Relaxed crystal structures

CrWF6 (P312), relaxed in r2SCAN+U:
{"group": "P312", "cell": {"a": 4.894, "c": 4.748}, "sites": [["Cr", "1c", "1/3", "2/3", 0], ["W", "1f", "2/3", "1/3", 0.5], ["F", "6l", 0.0145, 0.3514, 0.2367]]}

CrOsF8 (C2/m), relaxed in r2SCAN+U:
{"group": "C2/m", "cell": {"a": 9.611, "b": 5.551, "c": 4.688, "beta": 91.17}, "sites": [["Cr", "2a", 0, 0, 0], ["Os", "2d", 0, 0.5, 0.5], ["F", "4i", 0.1546, 0, 0.2245], ["F", "4i", 0.34, 0, 0.7125], ["F", "8j", 0.0757, 0.2572, 0.7513]]}

CrWF6 (C2/m), relaxed in r2SCAN+U:
{"group": "C2/m", "cell": {"a": 9.102, "b": 5.638, "c": 5.27, "beta": 124.4}, "sites": [["Cr", "2a", 0, 0, 0], ["W", "2d", 0, 0.5, 0.5], ["F", "4i", 0.2401, 0, 0.1116], ["F", "8j", 0.938, 0.2389, 0.6998]]}

CrWF6 (R3), relaxed in r2SCAN+U:
{"group": "R3", "cell": {"a": 5.432, "c": 13.223}, "sites": [["Cr", "3a", 0, 0, 0], ["W", "3a", 0, 0, 0.3348], ["F", "9b", 0.2935, 0.31, 0.0761], ["F", "9b", 0.0142, 0.3123, 0.9262]]}
